Relaxed structures from a DFT study of an adlayer of atomic C on Mo/N-terminated β-Mo2N(001)

They can include metastable forms and reference structures, such as a clean host or a free molecule. Learned potentials proposed many of the starting structures, and made any amorphous part.

A slab (C10Mo72N36), relaxed in rev-vdW-DF2 with the first 72 atoms held:
118
Lattice="12.0037 0 0 -3.0009 9.0027 0 0 0 25" pbc="T T F"
Mo 1.511 1.5 6
Mo 7.512 1.5 6
Mo -1.49 4.501 6
Mo 4.511 4.501 6
Mo 1.51 7.502 6
Mo 7.512 7.502 6
N 0.01 0 6.094
N 6.012 0 6.094
N 3.011 3.001 6.094
N 9.013 3.001 6.094
N 0.01 6.002 6.094
N 6.012 6.002 6.094
Mo 4.511 1.5 6.188
Mo 10.513 1.5 6.188
Mo 1.511 4.501 6.188
Mo 7.512 4.501 6.188
Mo -1.49 7.502 6.188
Mo 4.511 7.502 6.188
Mo 3.011 0 7.997
Mo 9.013 0 7.997
Mo 0.01 3.001 7.997
Mo 6.012 3.001 7.997
Mo 3.011 6.002 7.997
Mo 9.013 6.002 7.997
N 1.511 1.5 8.091
N 7.512 1.5 8.091
N -1.49 4.501 8.091
N 4.511 4.501 8.091
N 1.51 7.502 8.091
N 7.512 7.502 8.091
Mo 0.01 0 8.185
Mo 6.012 0 8.185
Mo 3.011 3.001 8.185
Mo 9.013 3.001 8.185
Mo 0.01 6.002 8.185
Mo 6.012 6.002 8.185
Mo 4.511 1.5 9.993
Mo 10.513 1.5 9.993
Mo 1.511 4.501 9.993
Mo 7.512 4.501 9.993
Mo -1.49 7.502 9.993
Mo 4.511 7.502 9.993
N 3.011 0 10.088
N 9.013 0 10.088
N 0.01 3.001 10.088
N 6.012 3.001 10.088
N 3.011 6.002 10.088
N 9.013 6.002 10.088
Mo 1.511 1.5 10.182
Mo 7.512 1.5 10.182
Mo -1.49 4.501 10.182
Mo 4.511 4.501 10.182
Mo 1.51 7.502 10.182
Mo 7.512 7.502 10.182
Mo 0.01 0 11.99
Mo 6.012 0 11.99
Mo 3.011 3.001 11.99
Mo 9.013 3.001 11.99
Mo 0.01 6.002 11.99
Mo 6.012 6.002 11.99
N 4.511 1.5 12.084
N 10.513 1.5 12.084
N 1.511 4.501 12.084
N 7.512 4.501 12.084
N -1.49 7.502 12.084
N 4.511 7.502 12.084
Mo 3.011 0 12.178
Mo 9.013 0 12.178
Mo 0.01 3.001 12.178
Mo 6.012 3.001 12.178
Mo 3.011 6.002 12.178
Mo 9.013 6.002 12.178
Mo 1.532 7.502 13.928
N -0.001 0.029 14.119
N 5.994 0.006 14.083
N 2.999 3.028 14.061
N 8.963 3.003 14.09
Mo 10.474 4.553 14.118
N -0.006 6.004 14.085
N 6 6.016 14.094
Mo 7.45 1.524 14.176
Mo 1.462 1.551 14.209
Mo 4.547 1.602 14.204
Mo 10.549 1.567 14.188
Mo 1.548 4.521 14.194
Mo 7.541 4.548 14.199
Mo 4.447 4.566 14.163
Mo -1.515 7.486 14.225
Mo 7.477 7.542 14.183
Mo 4.548 7.536 14.25
N 1.593 7.502 15.973
Mo 2.958 2.901 16.12
Mo 9.129 2.858 16.115
Mo -0.059 5.881 16.127
Mo 9.043 5.925 16.103
Mo 5.851 6.074 16.127
Mo -0.037 8.924 16.145
Mo 6.053 0.033 16.196
Mo 5.937 2.878 16.206
Mo 0.108 3.031 16.227
Mo 3.074 6.018 16.215
Mo -2.926 8.857 16.181
Mo 6.166 8.993 16.211
C 4.432 1.448 16.405
C 10.657 1.518 16.366
C 1.607 4.607 16.377
C -1.459 7.398 16.518
C 4.539 7.665 16.48
C -1.419 4.485 16.86
C 7.5 7.184 16.914
C 1.595 1.28 16.99
C 7.733 1.712 17.062
C 5.035 4.316 17.306
N 9.436 4.468 17.516
N 7.589 8.28 17.614
N 6.661 1.394 17.676
N 1.537 2.381 17.656
N 4.417 5.325 17.709

A slab (C10Mo72N36), relaxed in rev-vdW-DF2 with the first 72 atoms held:
118
Lattice="12.0037 0 0 -3.0009 9.0027 0 0 0 25" pbc="T T F"
Mo 1.511 1.5 6
Mo 7.512 1.5 6
Mo -1.49 4.501 6
Mo 4.511 4.501 6
Mo 1.51 7.502 6
Mo 7.512 7.502 6
N 0.01 0 6.094
N 6.012 0 6.094
N 3.011 3.001 6.094
N 9.013 3.001 6.094
N 0.01 6.002 6.094
N 6.012 6.002 6.094
Mo 4.511 1.5 6.188
Mo 10.513 1.5 6.188
Mo 1.511 4.501 6.188
Mo 7.512 4.501 6.188
Mo -1.49 7.502 6.188
Mo 4.511 7.502 6.188
Mo 3.011 0 7.997
Mo 9.013 0 7.997
Mo 0.01 3.001 7.997
Mo 6.012 3.001 7.997
Mo 3.011 6.002 7.997
Mo 9.013 6.002 7.997
N 1.511 1.5 8.091
N 7.512 1.5 8.091
N -1.49 4.501 8.091
N 4.511 4.501 8.091
N 1.51 7.502 8.091
N 7.512 7.502 8.091
Mo 0.01 0 8.185
Mo 6.012 0 8.185
Mo 3.011 3.001 8.185
Mo 9.013 3.001 8.185
Mo 0.01 6.002 8.185
Mo 6.012 6.002 8.185
Mo 4.511 1.5 9.993
Mo 10.513 1.5 9.993
Mo 1.511 4.501 9.993
Mo 7.512 4.501 9.993
Mo -1.49 7.502 9.993
Mo 4.511 7.502 9.993
N 3.011 0 10.088
N 9.013 0 10.088
N 0.01 3.001 10.088
N 6.012 3.001 10.088
N 3.011 6.002 10.088
N 9.013 6.002 10.088
Mo 1.511 1.5 10.182
Mo 7.512 1.5 10.182
Mo -1.49 4.501 10.182
Mo 4.511 4.501 10.182
Mo 1.51 7.502 10.182
Mo 7.512 7.502 10.182
Mo 0.01 0 11.99
Mo 6.012 0 11.99
Mo 3.011 3.001 11.99
Mo 9.013 3.001 11.99
Mo 0.01 6.002 11.99
Mo 6.012 6.002 11.99
N 4.511 1.5 12.084
N 10.513 1.5 12.084
N 1.511 4.501 12.084
N 7.512 4.501 12.084
N -1.49 7.502 12.084
N 4.511 7.502 12.084
Mo 3.011 0 12.178
Mo 9.013 0 12.178
Mo 0.01 3.001 12.178
Mo 6.012 3.001 12.178
Mo 3.011 6.002 12.178
Mo 9.013 6.002 12.178
Mo 1.496 1.526 13.956
Mo 7.512 1.5 13.964
N 6.014 0.014 14.083
N 2.999 3.005 14.083
N 9.019 2.988 14.093
N 0.034 6.018 14.1
N 6 6.016 14.086
N -2.957 8.976 14.087
Mo 10.503 1.416 14.237
Mo 4.512 1.498 14.246
Mo 1.436 4.47 14.219
Mo 4.475 4.483 14.195
Mo 7.501 4.525 14.209
Mo 10.499 4.451 14.176
Mo -1.556 7.352 14.183
Mo 4.438 7.439 14.22
Mo 7.514 7.542 14.213
Mo 1.474 7.606 14.23
N 1.565 1.46 15.983
N 7.51 1.474 16.008
Mo -0.044 2.912 16.133
Mo 9.136 3.03 16.143
Mo 6.056 3.078 16.149
Mo 6.102 5.976 16.137
Mo 3.112 0.002 16.228
Mo 5.929 0.039 16.207
Mo 3.067 3.066 16.201
Mo 0.128 5.939 16.156
Mo 3.02 5.941 16.238
C -1.392 7.597 16.236
Mo 5.967 8.899 16.157
Mo 8.949 9.002 16.212
Mo 9.066 6.043 16.301
C 1.437 4.38 16.4
C 4.466 7.471 16.43
C 10.467 1.459 16.532
C 4.559 1.61 16.471
C 7.598 4.491 16.474
C 10.53 4.412 16.954
C 4.761 4.478 17.03
C 7.342 7.527 17.041
C 1.522 7.257 17.072
N 3.634 4.487 17.663
N -1.341 5.428 17.725
N 8.451 7.609 17.694
N 1.557 8.392 17.676

A slab (C10Mo72N36), relaxed in rev-vdW-DF2 with the first 72 atoms held:
118
Lattice="12.0037 0 0 -3.0009 9.0027 0 0 0 25" pbc="T T F"
Mo 1.511 1.5 6
Mo 7.512 1.5 6
Mo -1.49 4.501 6
Mo 4.511 4.501 6
Mo 1.51 7.502 6
Mo 7.512 7.502 6
N 0.01 0 6.094
N 6.012 0 6.094
N 3.011 3.001 6.094
N 9.013 3.001 6.094
N 0.01 6.002 6.094
N 6.012 6.002 6.094
Mo 4.511 1.5 6.188
Mo 10.513 1.5 6.188
Mo 1.511 4.501 6.188
Mo 7.512 4.501 6.188
Mo -1.49 7.502 6.188
Mo 4.511 7.502 6.188
Mo 3.011 0 7.997
Mo 9.013 0 7.997
Mo 0.01 3.001 7.997
Mo 6.012 3.001 7.997
Mo 3.011 6.002 7.997
Mo 9.013 6.002 7.997
N 1.511 1.5 8.091
N 7.512 1.5 8.091
N -1.49 4.501 8.091
N 4.511 4.501 8.091
N 1.51 7.502 8.091
N 7.512 7.502 8.091
Mo 0.01 0 8.185
Mo 6.012 0 8.185
Mo 3.011 3.001 8.185
Mo 9.013 3.001 8.185
Mo 0.01 6.002 8.185
Mo 6.012 6.002 8.185
Mo 4.511 1.5 9.993
Mo 10.513 1.5 9.993
Mo 1.511 4.501 9.993
Mo 7.512 4.501 9.993
Mo -1.49 7.502 9.993
Mo 4.511 7.502 9.993
N 3.011 0 10.088
N 9.013 0 10.088
N 0.01 3.001 10.088
N 6.012 3.001 10.088
N 3.011 6.002 10.088
N 9.013 6.002 10.088
Mo 1.511 1.5 10.182
Mo 7.512 1.5 10.182
Mo -1.49 4.501 10.182
Mo 4.511 4.501 10.182
Mo 1.51 7.502 10.182
Mo 7.512 7.502 10.182
Mo 0.01 0 11.99
Mo 6.012 0 11.99
Mo 3.011 3.001 11.99
Mo 9.013 3.001 11.99
Mo 0.01 6.002 11.99
Mo 6.012 6.002 11.99
N 4.511 1.5 12.084
N 10.513 1.5 12.084
N 1.511 4.501 12.084
N 7.512 4.501 12.084
N -1.49 7.502 12.084
N 4.511 7.502 12.084
Mo 3.011 0 12.178
Mo 9.013 0 12.178
Mo 0.01 3.001 12.178
Mo 6.012 3.001 12.178
Mo 3.011 6.002 12.178
Mo 9.013 6.002 12.178
Mo 4.523 4.507 13.986
Mo 1.51 7.517 13.978
N 0.014 0.025 14.095
N 5.998 0.029 14.085
N 2.993 3.03 14.089
N 9.008 3.005 14.124
N -0.018 6.007 14.067
N 6.017 6.013 14.077
Mo 7.537 7.463 14.137
Mo 1.529 1.532 14.241
Mo 4.438 1.485 14.221
Mo 7.51 1.497 14.192
Mo 10.493 1.483 14.222
Mo 1.476 4.486 14.186
Mo 7.517 4.5 14.157
Mo 10.436 4.57 14.186
Mo -1.497 7.487 14.19
Mo 4.53 7.517 14.207
N 1.498 7.512 16.037
Mo 6.113 0.027 16.132
N 4.426 4.453 16.114
Mo -0.031 5.913 16.105
Mo 2.986 6.068 16.117
Mo 9.005 8.989 16.128
Mo 9.001 0.021 16.173
Mo 2.948 2.896 16.216
Mo 9.146 2.907 16.175
Mo 0.089 2.996 16.214
Mo 5.96 2.963 16.247
Mo 9.066 6.024 16.245
Mo 5.89 6.08 16.17
Mo -0.055 8.968 16.152
C 1.561 4.587 16.352
C 4.52 1.451 16.484
C 10.56 1.485 16.522
C -1.502 7.451 16.463
C 4.496 7.546 16.499
C 7.502 7.537 16.623
C 7.501 1.442 16.844
C -1.373 4.518 16.868
C 1.522 1.265 17.021
C 5.242 4.502 17.333
N 7.525 2.553 17.541
N 7.443 6.505 17.479
N 9.544 4.473 17.586
N 1.521 2.389 17.67

A slab (C10Mo72N36), relaxed in rev-vdW-DF2 with the first 72 atoms held:
118
Lattice="12.0037 0 0 -3.0009 9.0027 0 0 0 25" pbc="T T F"
Mo 1.511 1.5 6
Mo 7.512 1.5 6
Mo -1.49 4.501 6
Mo 4.511 4.501 6
Mo 1.51 7.502 6
Mo 7.512 7.502 6
N 0.01 0 6.094
N 6.012 0 6.094
N 3.011 3.001 6.094
N 9.013 3.001 6.094
N 0.01 6.002 6.094
N 6.012 6.002 6.094
Mo 4.511 1.5 6.188
Mo 10.513 1.5 6.188
Mo 1.511 4.501 6.188
Mo 7.512 4.501 6.188
Mo -1.49 7.502 6.188
Mo 4.511 7.502 6.188
Mo 3.011 0 7.997
Mo 9.013 0 7.997
Mo 0.01 3.001 7.997
Mo 6.012 3.001 7.997
Mo 3.011 6.002 7.997
Mo 9.013 6.002 7.997
N 1.511 1.5 8.091
N 7.512 1.5 8.091
N -1.49 4.501 8.091
N 4.511 4.501 8.091
N 1.51 7.502 8.091
N 7.512 7.502 8.091
Mo 0.01 0 8.185
Mo 6.012 0 8.185
Mo 3.011 3.001 8.185
Mo 9.013 3.001 8.185
Mo 0.01 6.002 8.185
Mo 6.012 6.002 8.185
Mo 4.511 1.5 9.993
Mo 10.513 1.5 9.993
Mo 1.511 4.501 9.993
Mo 7.512 4.501 9.993
Mo -1.49 7.502 9.993
Mo 4.511 7.502 9.993
N 3.011 0 10.088
N 9.013 0 10.088
N 0.01 3.001 10.088
N 6.012 3.001 10.088
N 3.011 6.002 10.088
N 9.013 6.002 10.088
Mo 1.511 1.5 10.182
Mo 7.512 1.5 10.182
Mo -1.49 4.501 10.182
Mo 4.511 4.501 10.182
Mo 1.51 7.502 10.182
Mo 7.512 7.502 10.182
Mo 0.01 0 11.99
Mo 6.012 0 11.99
Mo 3.011 3.001 11.99
Mo 9.013 3.001 11.99
Mo 0.01 6.002 11.99
Mo 6.012 6.002 11.99
N 4.511 1.5 12.084
N 10.513 1.5 12.084
N 1.511 4.501 12.084
N 7.512 4.501 12.084
N -1.49 7.502 12.084
N 4.511 7.502 12.084
Mo 3.011 0 12.178
Mo 9.013 0 12.178
Mo 0.01 3.001 12.178
Mo 6.012 3.001 12.178
Mo 3.011 6.002 12.178
Mo 9.013 6.002 12.178
Mo 1.501 1.511 13.954
Mo 7.498 1.503 13.953
N 6.009 0 14.083
N 2.992 2.992 14.08
N 9.003 2.998 14.08
N 0.016 6.022 14.113
N 5.995 6.018 14.111
N -2.983 8.983 14.081
Mo 10.507 1.438 14.204
Mo 4.52 1.484 14.24
Mo 1.444 4.475 14.22
Mo 4.457 4.491 14.188
Mo 7.454 4.452 14.201
Mo 10.474 4.492 14.192
Mo -1.561 7.407 14.209
Mo 4.431 7.43 14.238
Mo 1.454 7.605 14.249
Mo 7.445 7.602 14.225
N 1.554 1.449 15.99
N 7.555 1.389 15.988
Mo -0.027 2.944 16.119
Mo 6.056 2.989 16.145
Mo 9.136 3.034 16.125
Mo 6.19 5.877 16.146
Mo 11.917 0.015 16.202
Mo 3.05 3.078 16.198
Mo 0.119 5.936 16.175
Mo 3.052 5.967 16.242
Mo 9.159 5.959 16.219
Mo 6.057 8.934 16.215
Mo 0.092 8.986 16.234
Mo 2.936 8.996 16.212
C 10.501 1.52 16.436
C 4.535 1.577 16.446
C 1.454 4.402 16.416
C -1.469 7.582 16.352
C 7.598 4.404 16.462
C 4.533 7.463 16.478
C 4.756 4.48 16.945
C -1.44 4.345 17.009
C 7.551 7.235 16.983
C 1.542 7.258 17.087
N 3.664 4.486 17.642
N -1.376 5.42 17.717
N 7.53 8.333 17.659
N 1.548 8.39 17.694

A slab (C12Mo72N36), relaxed in rev-vdW-DF2 with the first 72 atoms held:
120
Lattice="12.0037 0 0 -3.0009 9.0027 0 0 0 25" pbc="T T F"
Mo 1.511 1.5 6
Mo 7.512 1.5 6
Mo -1.49 4.501 6
Mo 4.511 4.501 6
Mo 1.51 7.502 6
Mo 7.512 7.502 6
N 0.01 0 6.094
N 6.012 0 6.094
N 3.011 3.001 6.094
N 9.013 3.001 6.094
N 0.01 6.002 6.094
N 6.012 6.002 6.094
Mo 4.511 1.5 6.188
Mo 10.513 1.5 6.188
Mo 1.511 4.501 6.188
Mo 7.512 4.501 6.188
Mo -1.49 7.502 6.188
Mo 4.511 7.502 6.188
Mo 3.011 0 7.997
Mo 9.013 0 7.997
Mo 0.01 3.001 7.997
Mo 6.012 3.001 7.997
Mo 3.011 6.002 7.997
Mo 9.013 6.002 7.997
N 1.511 1.5 8.091
N 7.512 1.5 8.091
N -1.49 4.501 8.091
N 4.511 4.501 8.091
N 1.51 7.502 8.091
N 7.512 7.502 8.091
Mo 0.01 0 8.185
Mo 6.012 0 8.185
Mo 3.011 3.001 8.185
Mo 9.013 3.001 8.185
Mo 0.01 6.002 8.185
Mo 6.012 6.002 8.185
Mo 4.511 1.5 9.993
Mo 10.513 1.5 9.993
Mo 1.511 4.501 9.993
Mo 7.512 4.501 9.993
Mo -1.49 7.502 9.993
Mo 4.511 7.502 9.993
N 3.011 0 10.088
N 9.013 0 10.088
N 0.01 3.001 10.088
N 6.012 3.001 10.088
N 3.011 6.002 10.088
N 9.013 6.002 10.088
Mo 1.511 1.5 10.182
Mo 7.512 1.5 10.182
Mo -1.49 4.501 10.182
Mo 4.511 4.501 10.182
Mo 1.51 7.502 10.182
Mo 7.512 7.502 10.182
Mo 0.01 0 11.99
Mo 6.012 0 11.99
Mo 3.011 3.001 11.99
Mo 9.013 3.001 11.99
Mo 0.01 6.002 11.99
Mo 6.012 6.002 11.99
N 4.511 1.5 12.084
N 10.513 1.5 12.084
N 1.511 4.501 12.084
N 7.512 4.501 12.084
N -1.49 7.502 12.084
N 4.511 7.502 12.084
Mo 3.011 0 12.178
Mo 9.013 0 12.178
Mo 0.01 3.001 12.178
Mo 6.012 3.001 12.178
Mo 3.011 6.002 12.178
Mo 9.013 6.002 12.178
Mo 4.535 4.495 13.821
N 9.07 2.998 14.046
Mo -1.464 4.531 14.04
N 6.031 0.014 14.091
Mo 1.488 1.538 14.111
Mo 7.55 1.49 14.068
N 3.025 3.017 14.09
N 0.04 6.032 14.069
N 6.016 5.975 14.106
Mo 7.53 7.456 14.138
N -2.979 8.995 14.109
Mo 7.5 4.401 14.206
Mo 1.519 4.499 14.177
Mo 1.531 7.504 14.152
Mo 4.495 1.542 14.261
Mo 10.477 1.463 14.275
Mo -1.449 7.537 14.282
Mo 4.589 7.549 14.271
N 4.45 4.578 15.849
N 9.78 4.45 16.148
Mo 2.935 8.947 16.111
Mo 8.602 2.793 16.19
Mo 3.113 2.937 16.236
C -0.921 4.401 16.19
C 1.61 4.478 16.239
Mo 0.216 6.128 16.208
Mo -2.9 8.915 16.2
Mo 0.013 8.941 16.238
Mo 8.992 0.053 16.265
C 10.548 1.68 16.321
Mo 0.346 2.798 16.26
C 7.329 4.503 16.283
Mo 2.984 6.034 16.303
Mo 5.883 6.099 16.268
Mo 8.649 6.126 16.257
Mo 5.845 3.054 16.425
C 4.535 1.418 16.488
C -1.505 7.311 16.486
C 4.471 7.607 16.522
C 1.523 7.761 17.191
C 7.5 7.909 17.224
C 1.569 1.097 17.269
C 4.476 4.522 17.293
C 7.942 1.212 17.593
N 1.744 2.301 17.717
N 7.31 6.712 17.7
N 1.553 6.612 17.765
N 7.276 2.227 17.859

A slab (C12Mo72N36), relaxed in rev-vdW-DF2 with the first 72 atoms held:
120
Lattice="12.0037 0 0 -3.0009 9.0027 0 0 0 25" pbc="T T F"
Mo 1.511 1.5 6
Mo 7.512 1.5 6
Mo -1.49 4.501 6
Mo 4.511 4.501 6
Mo 1.51 7.502 6
Mo 7.512 7.502 6
N 0.01 0 6.094
N 6.012 0 6.094
N 3.011 3.001 6.094
N 9.013 3.001 6.094
N 0.01 6.002 6.094
N 6.012 6.002 6.094
Mo 4.511 1.5 6.188
Mo 10.513 1.5 6.188
Mo 1.511 4.501 6.188
Mo 7.512 4.501 6.188
Mo -1.49 7.502 6.188
Mo 4.511 7.502 6.188
Mo 3.011 0 7.997
Mo 9.013 0 7.997
Mo 0.01 3.001 7.997
Mo 6.012 3.001 7.997
Mo 3.011 6.002 7.997
Mo 9.013 6.002 7.997
N 1.511 1.5 8.091
N 7.512 1.5 8.091
N -1.49 4.501 8.091
N 4.511 4.501 8.091
N 1.51 7.502 8.091
N 7.512 7.502 8.091
Mo 0.01 0 8.185
Mo 6.012 0 8.185
Mo 3.011 3.001 8.185
Mo 9.013 3.001 8.185
Mo 0.01 6.002 8.185
Mo 6.012 6.002 8.185
Mo 4.511 1.5 9.993
Mo 10.513 1.5 9.993
Mo 1.511 4.501 9.993
Mo 7.512 4.501 9.993
Mo -1.49 7.502 9.993
Mo 4.511 7.502 9.993
N 3.011 0 10.088
N 9.013 0 10.088
N 0.01 3.001 10.088
N 6.012 3.001 10.088
N 3.011 6.002 10.088
N 9.013 6.002 10.088
Mo 1.511 1.5 10.182
Mo 7.512 1.5 10.182
Mo -1.49 4.501 10.182
Mo 4.511 4.501 10.182
Mo 1.51 7.502 10.182
Mo 7.512 7.502 10.182
Mo 0.01 0 11.99
Mo 6.012 0 11.99
Mo 3.011 3.001 11.99
Mo 9.013 3.001 11.99
Mo 0.01 6.002 11.99
Mo 6.012 6.002 11.99
N 4.511 1.5 12.084
N 10.513 1.5 12.084
N 1.511 4.501 12.084
N 7.512 4.501 12.084
N -1.49 7.502 12.084
N 4.511 7.502 12.084
Mo 3.011 0 12.178
Mo 9.013 0 12.178
Mo 0.01 3.001 12.178
Mo 6.012 3.001 12.178
Mo 3.011 6.002 12.178
Mo 9.013 6.002 12.178
Mo 4.54 4.476 13.811
Mo -1.484 4.558 14.048
N 6.037 0.015 14.089
Mo 1.48 1.55 14.123
Mo 7.561 1.494 14.103
N 3.007 3.018 14.092
N 9.086 2.996 14.053
N 0.035 6.046 14.062
N 6.013 5.96 14.098
Mo 1.523 7.515 14.135
Mo 7.527 7.461 14.068
N -2.978 8.995 14.088
Mo 7.491 4.394 14.223
Mo 1.496 4.51 14.178
Mo 10.44 1.395 14.299
Mo 4.473 1.524 14.26
Mo -1.493 7.487 14.295
Mo 4.608 7.566 14.263
N 4.426 4.512 15.834
Mo 2.913 8.944 16.103
Mo 8.608 2.791 16.194
Mo 3.092 2.912 16.246
C -0.963 4.435 16.192
C 1.613 4.469 16.249
N 9.737 4.51 16.153
Mo 0.237 6.113 16.209
Mo 5.828 6.091 16.219
Mo 8.606 6.2 16.235
Mo 0.022 8.944 16.249
Mo -2.901 8.986 16.206
Mo 0.305 2.836 16.259
C 7.336 4.53 16.328
Mo 2.988 6.013 16.323
Mo 6.09 8.993 16.323
C 10.552 1.645 16.369
Mo 5.873 3.039 16.389
C -1.486 7.329 16.431
C 4.545 1.427 16.504
C 4.453 7.629 16.467
C 1.635 1.166 17.238
C 1.502 7.762 17.212
C 4.491 4.569 17.269
C 7.906 7.975 17.528
C 8.009 1.185 17.62
N 7.097 7.031 17.686
N 1.716 2.346 17.754
N 1.555 6.603 17.774
N 7.295 2.159 17.877

A slab (C12Mo72N36), relaxed in rev-vdW-DF2 with the first 72 atoms held:
120
Lattice="12.0037 0 0 -3.0009 9.0027 0 0 0 25" pbc="T T F"
Mo 1.511 1.5 6
Mo 7.512 1.5 6
Mo -1.49 4.501 6
Mo 4.511 4.501 6
Mo 1.51 7.502 6
Mo 7.512 7.502 6
N 0.01 0 6.094
N 6.012 0 6.094
N 3.011 3.001 6.094
N 9.013 3.001 6.094
N 0.01 6.002 6.094
N 6.012 6.002 6.094
Mo 4.511 1.5 6.188
Mo 10.513 1.5 6.188
Mo 1.511 4.501 6.188
Mo 7.512 4.501 6.188
Mo -1.49 7.502 6.188
Mo 4.511 7.502 6.188
Mo 3.011 0 7.997
Mo 9.013 0 7.997
Mo 0.01 3.001 7.997
Mo 6.012 3.001 7.997
Mo 3.011 6.002 7.997
Mo 9.013 6.002 7.997
N 1.511 1.5 8.091
N 7.512 1.5 8.091
N -1.49 4.501 8.091
N 4.511 4.501 8.091
N 1.51 7.502 8.091
N 7.512 7.502 8.091
Mo 0.01 0 8.185
Mo 6.012 0 8.185
Mo 3.011 3.001 8.185
Mo 9.013 3.001 8.185
Mo 0.01 6.002 8.185
Mo 6.012 6.002 8.185
Mo 4.511 1.5 9.993
Mo 10.513 1.5 9.993
Mo 1.511 4.501 9.993
Mo 7.512 4.501 9.993
Mo -1.49 7.502 9.993
Mo 4.511 7.502 9.993
N 3.011 0 10.088
N 9.013 0 10.088
N 0.01 3.001 10.088
N 6.012 3.001 10.088
N 3.011 6.002 10.088
N 9.013 6.002 10.088
Mo 1.511 1.5 10.182
Mo 7.512 1.5 10.182
Mo -1.49 4.501 10.182
Mo 4.511 4.501 10.182
Mo 1.51 7.502 10.182
Mo 7.512 7.502 10.182
Mo 0.01 0 11.99
Mo 6.012 0 11.99
Mo 3.011 3.001 11.99
Mo 9.013 3.001 11.99
Mo 0.01 6.002 11.99
Mo 6.012 6.002 11.99
N 4.511 1.5 12.084
N 10.513 1.5 12.084
N 1.511 4.501 12.084
N 7.512 4.501 12.084
N -1.49 7.502 12.084
N 4.511 7.502 12.084
Mo 3.011 0 12.178
Mo 9.013 0 12.178
Mo 0.01 3.001 12.178
Mo 6.012 3.001 12.178
Mo 3.011 6.002 12.178
Mo 9.013 6.002 12.178
Mo 4.497 4.487 13.924
Mo 10.499 4.487 13.924
Mo 1.531 7.505 13.913
Mo 7.533 7.505 13.913
N 0.015 0.007 14.069
N 6.017 0.007 14.069
Mo 1.506 1.503 14.066
Mo 7.508 1.503 14.066
N 3 2.996 14.069
N 9.002 2.996 14.069
N 0.005 6.01 14.129
N 6.007 6.01 14.129
Mo 4.521 1.513 14.263
Mo 10.522 1.513 14.263
Mo 1.445 4.462 14.263
Mo 7.446 4.462 14.263
Mo -1.442 7.558 14.258
Mo 4.56 7.558 14.258
N 1.918 7.785 15.944
N 7.92 7.785 15.944
N 4.089 4.206 15.95
N 10.091 4.206 15.95
Mo 0.31 0.309 16.164
Mo 6.312 0.309 16.164
Mo 2.665 2.713 16.163
Mo 8.666 2.713 16.163
Mo 0.017 5.993 16.232
Mo 6.019 5.993 16.232
Mo 3.011 5.999 16.323
Mo 9.013 5.999 16.323
C 4.506 1.508 16.417
C 10.508 1.508 16.417
Mo -0.15 3.153 16.38
Mo 5.852 3.153 16.38
C 1.514 4.478 16.448
C 7.516 4.478 16.448
C -1.506 7.512 16.429
C 4.496 7.512 16.429
Mo 0.133 8.866 16.384
Mo 6.135 8.866 16.384
C 1.413 7.261 17.15
C 7.415 7.261 17.15
C -1.383 4.74 17.151
C 4.619 4.74 17.151
C 1.944 1.031 17.553
C 7.946 1.031 17.553
N 1.079 1.951 17.611
N 7.081 1.951 17.611
